Relaxed surfaces of Y4ZrN5 (I4/m)

Miller indices refer to the conventional cell with roughly a = 7.7 Å, c = 4.9 Å. A slab's termination, or an adsorbate's site, needn't be the most stable one. Unless it was free, the lattice is the bulk crystal's, which may come from another functional.

A (112) slab (25 N, 20 Y and 5 Zr atoms), relaxed in r2SCAN+rVV10:
50
Lattice="5.8882 0 0 0 10.7478 0 0 0 26.724" pbc="T T F"
Y 3.323 0.886 7.682
N 4.233 9.759 8.28
N 4.999 1.816 8.644
Y 5.08 7.598 8.591
N 0.009 5.477 9.218
Y 0.8 3.286 9.302
Zr 5.863 10.711 9.252
N 0.903 8.626 9.492
N 1.983 1.035 9.596
Y 1.93 6.4 9.934
Y 2.93 9.607 10.262
N 2.95 4.37 10.403
N 3.975 7.444 10.644
Y 3.859 2.213 10.655
Zr 4.85 5.353 11.044
N 4.929 10.735 11.189
N 5.832 3.293 11.482
Y 0.02 8.578 11.688
N 0.96 6.426 12.018
Y 0.975 1.084 12.067
Y 1.952 4.313 12.492
N 2.037 9.707 12.523
N 2.985 2.06 12.904
Y 2.965 7.508 12.97
Zr 3.921 0 13.362
N 3.921 5.374 13.362
Y 4.877 3.24 13.754
N 4.856 8.688 13.82
N 5.804 1.04 14.201
Y 0.002 6.435 14.232
N 0.993 4.322 14.706
Y 0.979 9.664 14.657
Y 1.934 2.17 15.036
N 2.01 7.454 15.242
N 2.913 0.013 15.535
Zr 2.992 5.395 15.68
N 3.866 3.303 16.08
Y 3.983 8.535 16.069
N 4.891 6.378 16.321
Y 4.912 1.14 16.462
Y 0.023 4.347 16.79
N 5.859 9.713 17.128
N 1.051 2.121 17.232
Y 1.153 7.461 17.422
Zr 1.979 0.037 17.472
N 1.945 5.27 17.506
Y 2.761 3.15 18.133
N 2.842 8.932 18.08
N 3.609 0.989 18.444
Y 4.518 9.862 19.042

A (103) slab (35 N, 28 Y and 7 Zr atoms), relaxed in r2SCAN+rVV10 with the first 26 atoms held:
70
Lattice="7.5998 0 0 -3.7999 11.651 0 0 0 26.1317" pbc="T T F"
N 4.524 6.349 11.124
Y -0.761 5.708 11.26
N 1.619 4.924 11.425
Zr 3.8 4.215 11.575
N 5.981 3.506 11.724
Y 0.761 2.723 11.89
N 3.075 2.081 12.025
Y 5.325 1.242 12.202
N 0 0.497 12.36
Y -1.525 11.403 12.517
N 0.724 10.564 12.694
Y 3.038 9.923 12.829
N -2.181 9.139 12.995
Zr 0 8.43 13.144
N 2.181 7.721 13.294
Y 4.561 6.938 13.46
N -0.724 6.296 13.595
Y 1.525 5.457 13.772
N 3.8 4.712 13.929
Y 6.074 3.967 14.087
N 0.724 3.128 14.264
Y 3.038 2.487 14.399
N 5.419 1.703 14.565
Zr 0 0.994 14.714
N 2.181 0.285 14.864
Y 0.761 11.153 15.029
Y -1.531 10.145 7.809
N 3.993 10.907 7.9
Y 2.913 8.961 8.094
N 0.629 9.319 8.109
N -2.172 8.087 8.363
N 2.178 6.691 8.669
Zr 0.021 7.422 8.687
Y 4.564 5.965 8.794
N -0.741 5.267 8.959
Y 1.514 4.479 9.103
Y 6.083 2.981 9.404
N 3.801 3.767 9.401
N 0.747 2.212 9.593
Zr 0.017 0.039 9.73
Y 3.054 1.563 9.745
N 5.389 0.814 9.9
N -1.546 10.956 10.047
Y 0.785 10.25 10.242
N 3.042 9.491 10.405
Y -2.31 8.704 10.659
N -0.006 7.921 10.788
Y 2.298 7.207 10.981
N 3.063 10.485 15.213
Y -2.299 9.661 15.302
N 0.002 8.935 15.497
Y 2.316 8.142 15.649
N 4.554 7.368 15.931
Y -0.796 6.628 16.016
Zr 3.831 5.059 16.223
N 1.546 5.907 16.296
N 5.913 4.425 16.372
Y 0.762 3.66 16.568
N 3.075 3.048 16.666
N 0.001 1.446 16.894
Y 5.315 2.216 16.889
Y 2.274 0.723 17.187
N 0.727 11.594 17.342
Y 3.024 10.899 17.503
Zr 0.005 9.459 17.582
N -2.203 10.131 17.646
N 2.151 8.739 17.948
N -0.625 7.539 18.198
Y 4.734 8.003 18.171
Y 1.41 6.73 18.494

A (103) slab (35 N, 28 Y and 7 Zr atoms), relaxed in r2SCAN+rVV10 with the first 26 atoms held:
70
Lattice="7.5998 0 0 -3.7999 11.651 0 0 0 26.1118" pbc="T T F"
Y -1.525 11.403 11.104
N 0.724 10.564 11.281
Y 3.038 9.923 11.417
N -2.181 9.139 11.582
Zr 0 8.43 11.732
N 2.181 7.721 11.882
Y 4.561 6.938 12.047
N -0.724 6.296 12.182
Y 1.525 5.457 12.36
N 3.8 4.712 12.517
Y 6.074 3.967 12.674
N 0.724 3.128 12.851
Y 3.038 2.487 12.987
N 5.419 1.703 13.152
Zr 0 0.994 13.302
N 2.181 0.285 13.451
Y 0.761 11.153 13.617
N 3.075 10.511 13.752
Y -2.274 9.672 13.929
N 0 8.927 14.087
Y 2.274 8.182 14.244
N 4.524 7.343 14.421
Y -0.761 6.702 14.557
N 1.619 5.918 14.722
Zr 3.8 5.209 14.872
N 5.981 4.501 15.021
Y 1.655 4.188 7.651
Y 5.98 2.87 7.98
N 3.721 3.538 8.048
N 0.749 2.134 8.174
Y 3.014 1.372 8.354
N 5.442 0.711 8.491
Zr 7.58 0.036 8.812
N -1.655 10.912 8.81
Y 0.785 10.16 8.962
N 3.068 9.538 9.104
Y -2.287 8.714 9.232
Y 2.292 7.246 9.553
N -0.006 8.029 9.594
Y -0.789 5.801 9.809
N 4.526 6.41 9.777
N 1.631 4.947 9.851
Zr 3.824 4.26 10.063
N 5.994 3.525 10.209
Y 0.748 2.765 10.483
N 3.049 2.018 10.605
Y 5.294 1.256 10.827
N -0.012 0.502 10.904
Y 0.768 3.719 15.154
N 3.079 3.099 15.325
Y 5.312 2.238 15.479
N 0.016 1.483 15.693
Y 2.282 0.653 15.896
N 0.703 11.535 16.116
Zr -0.028 9.317 16.242
N -2.113 10.01 16.202
Y 3.009 10.849 16.344
N 2.15 8.655 16.526
Y 4.587 7.916 16.728
N -0.725 7.304 16.82
N 3.803 5.726 17.014
Y 1.508 6.468 17.021
Y -1.508 4.92 17.355
N 0.705 4.242 17.466
Y 2.994 3.558 17.644
Zr 0.089 1.921 17.838
N 5.302 2.801 17.782
N 2.196 1.508 18.009
N 6.69 0.238 18.321
Y 4.584 0.758 18.35

A (100) slab (15 N, 12 Y and 3 Zr atoms), relaxed in r2SCAN+rVV10 with the first 10 atoms held:
30
Lattice="4.8134 0 0 0 7.5998 0 0 0 25.9357" pbc="T T F"
Y 2.407 6.838 11.45
N 0 6.875 11.543
N 2.407 4.524 12.105
Y 0 4.561 12.199
N 0 2.181 13
Y 2.407 2.274 12.963
Zr 0 0 13.724
N 2.407 0 13.724
N 0 5.419 14.449
Y 2.407 5.325 14.486
Y 0 2.88 7.693
N 2.407 2.947 7.872
N 0 0.791 8.42
Y 2.407 0.737 8.477
N 2.407 6.036 9.258
Y 0 6.153 9.255
N 0 3.823 9.777
Zr 2.407 3.854 9.78
N 2.407 1.576 10.634
Y 0 1.549 10.733
Y 0 2.995 15.196
N 2.407 3.058 15.335
N 0 0.738 16.129
Y 2.407 0.684 16.129
Y 0 5.995 16.728
N 2.407 5.916 16.759
Zr 2.407 3.766 17.309
N 0 3.775 17.437
N 2.407 1.873 18.201
Y 0 1.751 18.259

A (110) slab (15 N, 12 Y and 3 Zr atoms), relaxed in r2SCAN+rVV10 with the first 14 atoms held:
30
Lattice="4.8134 0 0 2.4067 5.3739 0 0 0 30.4371" pbc="T T F"
Y 2.407 1.07 11.947
N 4.813 1.03 12.039
Y 4.813 3.227 13.024
N 2.407 3.32 13.064
Zr 0 0 14.094
N 2.407 0 14.094
N 4.813 2.054 15.124
Y 2.407 2.147 15.164
N 2.407 4.344 16.148
Y 4.813 4.304 16.24
Y 4.813 1.07 17.321
N 2.407 1.03 17.413
Y 2.407 3.227 18.398
N 4.813 3.32 18.438
Y 2.407 3.402 7.666
N 4.813 3.535 7.772
N 2.407 5.273 8.792
Zr 4.813 5.256 8.892
N 2.407 2.08 9.571
Y 4.813 2.087 9.651
N 4.813 4.334 10.776
Y 2.407 4.291 10.924
Zr 4.813 5.352 19.418
N 2.407 5.359 19.467
N 2.407 2.059 20.621
Y 4.813 2.162 20.641
N 4.813 4.437 21.419
Y 2.407 4.338 21.526
Y 2.407 0.906 22.617
N 4.813 0.904 22.585
